Relaxed structures: P42/mnm TiO2(110) on F-43m CuI(110)

4 cells of TiO2(110) on 3 of CuI(110), with [001] along [001]; the film is strained by +1.2% and −2.1% in the plane and −0.2% along its normal. The learned potential PET-MAD placed the film on the substrate, for up to three pairs of terminations. DFT then relaxed up to 6 Å on each side of the interface, with the rest of the substrate held and the rest of the film rigid, and the same atoms of each slab alone.

The interface (27 Cu, 27 I, 96 O and 48 Ti atoms), relaxed in r2SCAN+rVV10:
198
Lattice="0 5.9851 0 -12.6964 0 0 0 0 51.2" pbc="T T F"
I -10.597 1.431 6.606
I -6.365 1.431 6.606
I -2.132 1.431 6.606
Cu -8.482 0.667 7.797
Cu -4.25 0.667 7.797
Cu -0.018 0.667 7.797
Cu -10.559 2.717 8.788
Cu -6.327 2.717 8.788
Cu -2.095 2.717 8.788
I -12.683 4.346 8.92
I -8.451 4.346 8.92
I -4.219 4.346 8.92
Cu -12.69 5.941 10.921
Cu -8.458 5.941 10.921
Cu -4.226 5.941 10.921
I -10.576 1.448 11.043
I -6.344 1.448 11.043
I -2.112 1.448 11.043
Cu -10.58 2.993 13.117
Cu -6.348 2.993 13.117
Cu -2.116 2.993 13.117
I -8.464 4.489 13.117
I -4.232 4.489 13.117
I 0 4.489 13.117
Cu -8.464 0 15.233
Cu -4.232 0 15.233
Cu 0 0 15.233
I -10.58 1.496 15.233
I -6.348 1.496 15.233
I -2.116 1.496 15.233
Cu -10.58 2.993 17.35
Cu -6.348 2.993 17.35
Cu -2.116 2.993 17.35
I -8.464 4.489 17.35
I -4.232 4.489 17.35
I 0 4.489 17.35
I -2.203 1.4 19.349
I -10.486 1.401 19.351
Cu -12.692 0.081 19.522
I -6.345 1.514 19.533
Cu -8.37 5.864 19.583
Cu -4.32 5.865 19.583
I -12.69 4.184 21.258
Cu -10.4 2.961 21.408
Cu -2.287 2.966 21.401
Cu -6.341 2.848 21.791
I -8.395 4.485 21.781
I -4.29 4.488 21.781
Cu -12.684 0.409 22.313
I -10.72 1.459 23.418
I -1.957 1.46 23.407
I -6.335 1.351 23.923
Cu -8.638 0.004 24.023
Cu -4.031 0.004 24.028
O -9.385 5.552 25.82
O -3.268 5.552 25.82
O -9.422 2.546 25.913
O -3.229 2.546 25.914
O -11.473 4.036 26.941
O -1.179 4.037 26.942
Ti -9.49 4.068 26.936
Ti -3.162 4.067 26.937
O -11.471 1.034 26.968
O -1.18 1.033 26.966
Ti -9.488 1.095 27.003
Ti -3.164 1.094 27.002
O -7.519 4.034 27.03
O -5.132 4.033 27.029
O -7.529 1.026 27.094
O -5.123 1.027 27.092
Ti -12.674 2.535 27.284
Ti -6.326 2.531 27.313
Ti -12.673 5.528 27.297
Ti -6.326 5.523 27.349
O -9.522 2.526 28.424
O -3.129 2.526 28.423
O -9.528 5.51 28.405
O -3.124 5.511 28.405
O -12.673 2.531 29.077
O -6.325 2.534 29.114
O -12.673 5.515 29.088
O -6.324 5.508 29.133
Ti -9.501 2.53 30.3
Ti -3.15 2.529 30.299
Ti -9.502 5.519 30.274
Ti -3.148 5.519 30.275
O -10.765 1.028 30.37
O -8.237 1.026 30.361
O -4.413 1.027 30.363
O -1.885 1.028 30.368
O -10.764 4.02 30.374
O -8.239 4.021 30.368
O -4.41 4.021 30.369
O -1.885 4.02 30.372
Ti -12.673 1.032 30.467
Ti -6.325 1.032 30.473
Ti -12.674 4.024 30.466
Ti -6.325 4.02 30.477
O -12.674 2.524 31.65
O -6.325 2.524 31.65
O -12.674 5.517 31.65
O -6.325 5.517 31.65
O -9.497 2.524 32.347
O -3.149 2.524 32.347
O -9.497 5.517 32.347
O -3.149 5.517 32.347
O -11.431 1.032 33.615
Ti -9.497 1.028 33.617
O -7.564 1.024 33.618
O -5.083 1.032 33.615
Ti -3.149 1.028 33.617
O -1.216 1.024 33.618
Ti -12.672 2.524 33.617
Ti -6.323 2.524 33.617
O -11.431 4.024 33.615
Ti -9.497 4.02 33.617
O -7.564 4.016 33.618
O -5.083 4.024 33.615
Ti -3.149 4.02 33.617
O -1.216 4.016 33.618
Ti -12.672 5.516 33.617
Ti -6.323 5.516 33.617
O -9.5 2.524 34.887
O -3.151 2.524 34.887
O -9.5 5.517 34.887
O -3.151 5.517 34.887
O -12.671 2.524 35.584
O -6.323 2.524 35.584
O -12.671 5.517 35.584
O -6.323 5.517 35.584
Ti -12.671 1.028 36.855
O -10.739 1.024 36.855
O -8.257 1.032 36.853
Ti -6.323 1.028 36.855
O -4.39 1.024 36.855
O -1.909 1.032 36.853
Ti -9.498 2.524 36.855
Ti -3.149 2.524 36.855
Ti -12.671 4.02 36.855
O -10.739 4.016 36.855
O -8.257 4.024 36.853
Ti -6.323 4.02 36.855
O -4.39 4.016 36.855
O -1.909 4.024 36.853
Ti -9.498 5.516 36.855
Ti -3.149 5.516 36.855
O -12.674 2.524 38.125
O -6.325 2.524 38.125
O -12.674 5.517 38.125
O -6.325 5.517 38.125
O -9.497 2.524 38.822
O -3.149 2.524 38.822
O -9.497 5.517 38.822
O -3.149 5.517 38.822
Ti -9.48 1.029 39.982
Ti -3.132 1.029 39.982
Ti -9.48 4.022 39.982
Ti -3.132 4.022 39.982
O -11.401 1.025 40.118
O -7.592 1.025 40.12
O -5.053 1.025 40.118
O -1.244 1.025 40.12
O -11.401 4.018 40.118
O -7.592 4.018 40.12
O -5.053 4.018 40.118
O -1.244 4.018 40.12
Ti -12.656 2.522 40.233
Ti -6.308 2.522 40.233
Ti -12.656 5.515 40.233
Ti -6.308 5.515 40.233
O -9.499 2.525 41.349
O -3.15 2.525 41.349
O -9.499 5.517 41.349
O -3.15 5.517 41.349
O -12.672 2.52 42.073
O -6.324 2.52 42.073
O -12.672 5.512 42.073
O -6.324 5.512 42.073
Ti -9.496 2.526 43.131
Ti -3.148 2.526 43.131
Ti -9.496 5.519 43.131
Ti -3.148 5.519 43.131
O -10.693 1.028 43.463
O -8.302 1.03 43.465
O -4.345 1.028 43.463
O -1.954 1.03 43.465
O -10.693 4.021 43.463
O -8.302 4.022 43.465
O -4.345 4.021 43.463
O -1.954 4.022 43.465
Ti -12.67 1.042 43.57
Ti -6.322 1.042 43.57
Ti -12.67 4.035 43.57
Ti -6.322 4.035 43.57
O -12.671 2.53 44.617
O -6.323 2.53 44.617
O -12.671 5.522 44.617
O -6.323 5.522 44.617

The strained slab of P42/mnm TiO2(110) alone (96 O and 48 Ti atoms), relaxed in r2SCAN+rVV10:
144
Lattice="0 5.9851 0 -12.6964 0 0 0 0 32" pbc="T T F"
O -9.497 2.506 6.624
O -3.149 2.506 6.624
O -9.497 5.499 6.624
O -3.149 5.499 6.624
Ti -9.497 1.01 7.67
Ti -3.149 1.01 7.67
Ti -9.497 4.003 7.67
Ti -3.149 4.003 7.67
O -11.478 1.01 7.762
O -7.516 1.01 7.761
O -5.13 1.01 7.762
O -1.168 1.01 7.761
O -11.478 4.003 7.762
O -7.516 4.003 7.761
O -5.13 4.003 7.762
O -1.168 4.003 7.761
Ti -12.671 2.507 8.09
Ti -6.323 2.507 8.09
Ti -12.671 5.499 8.09
Ti -6.323 5.499 8.09
O -9.497 2.507 9.171
O -3.149 2.507 9.171
O -9.497 5.499 9.171
O -3.149 5.499 9.171
O -12.672 2.507 9.877
O -6.324 2.507 9.877
O -12.672 5.5 9.877
O -6.324 5.5 9.877
Ti -9.496 2.508 11.011
Ti -3.148 2.508 11.011
Ti -9.496 5.501 11.011
Ti -3.148 5.501 11.011
O -10.766 1.011 11.129
O -8.229 1.011 11.128
O -4.418 1.011 11.129
O -1.88 1.011 11.128
O -10.766 4.003 11.129
O -8.229 4.003 11.128
O -4.418 4.003 11.129
O -1.88 4.003 11.128
Ti -12.67 1.013 11.245
Ti -6.322 1.013 11.245
Ti -12.67 4.006 11.245
Ti -6.322 4.006 11.245
O -12.672 2.508 12.413
O -6.324 2.508 12.413
O -12.672 5.5 12.413
O -6.324 5.5 12.413
O -9.495 2.508 13.11
O -3.147 2.508 13.11
O -9.495 5.5 13.11
O -3.147 5.5 13.11
O -11.43 1.015 14.379
Ti -9.496 1.012 14.381
O -7.563 1.008 14.381
O -5.082 1.015 14.379
Ti -3.147 1.012 14.381
O -1.215 1.008 14.381
Ti -12.67 2.508 14.38
Ti -6.322 2.508 14.38
O -11.43 4.008 14.379
Ti -9.496 4.004 14.381
O -7.563 4 14.381
O -5.082 4.008 14.379
Ti -3.147 4.004 14.381
O -1.215 4 14.381
Ti -12.67 5.5 14.38
Ti -6.322 5.5 14.38
O -9.498 2.508 15.651
O -3.15 2.508 15.651
O -9.498 5.5 15.651
O -3.15 5.5 15.651
O -12.669 2.508 16.348
O -6.321 2.508 16.348
O -12.669 5.5 16.348
O -6.321 5.5 16.348
Ti -12.67 1.012 17.619
O -10.737 1.008 17.619
O -8.256 1.015 17.616
Ti -6.321 1.012 17.619
O -4.389 1.008 17.619
O -1.908 1.015 17.616
Ti -9.496 2.508 17.618
Ti -3.148 2.508 17.618
Ti -12.67 4.004 17.619
O -10.737 4 17.619
O -8.256 4.008 17.616
Ti -6.321 4.004 17.619
O -4.389 4 17.619
O -1.908 4.008 17.616
Ti -9.496 5.5 17.618
Ti -3.148 5.5 17.618
O -12.672 2.508 18.888
O -6.324 2.508 18.888
O -12.672 5.5 18.888
O -6.324 5.5 18.888
O -9.495 2.508 19.585
O -3.147 2.508 19.585
O -9.495 5.5 19.585
O -3.147 5.5 19.585
Ti -9.478 1.013 20.745
Ti -3.13 1.013 20.745
Ti -9.478 4.005 20.745
Ti -3.13 4.005 20.745
O -11.399 1.009 20.882
O -7.591 1.009 20.883
O -5.051 1.009 20.882
O -1.243 1.009 20.883
O -11.399 4.001 20.882
O -7.591 4.002 20.883
O -5.051 4.001 20.882
O -1.243 4.002 20.883
Ti -12.654 2.506 20.997
Ti -6.306 2.506 20.997
Ti -12.654 5.498 20.997
Ti -6.306 5.498 20.997
O -9.497 2.509 22.112
O -3.149 2.509 22.112
O -9.497 5.501 22.112
O -3.149 5.501 22.112
O -12.67 2.504 22.836
O -6.322 2.504 22.836
O -12.67 5.496 22.836
O -6.322 5.496 22.836
Ti -9.495 2.51 23.894
Ti -3.147 2.51 23.894
Ti -9.495 5.503 23.894
Ti -3.147 5.503 23.894
O -10.692 1.012 24.226
O -8.301 1.014 24.229
O -4.344 1.012 24.226
O -1.952 1.014 24.229
O -10.692 4.005 24.226
O -8.301 4.006 24.229
O -4.344 4.005 24.226
O -1.952 4.006 24.229
Ti -12.668 1.026 24.334
Ti -6.32 1.026 24.334
Ti -12.668 4.019 24.334
Ti -6.32 4.019 24.334
O -12.67 2.513 25.38
O -6.322 2.513 25.38
O -12.67 5.506 25.38
O -6.322 5.506 25.38
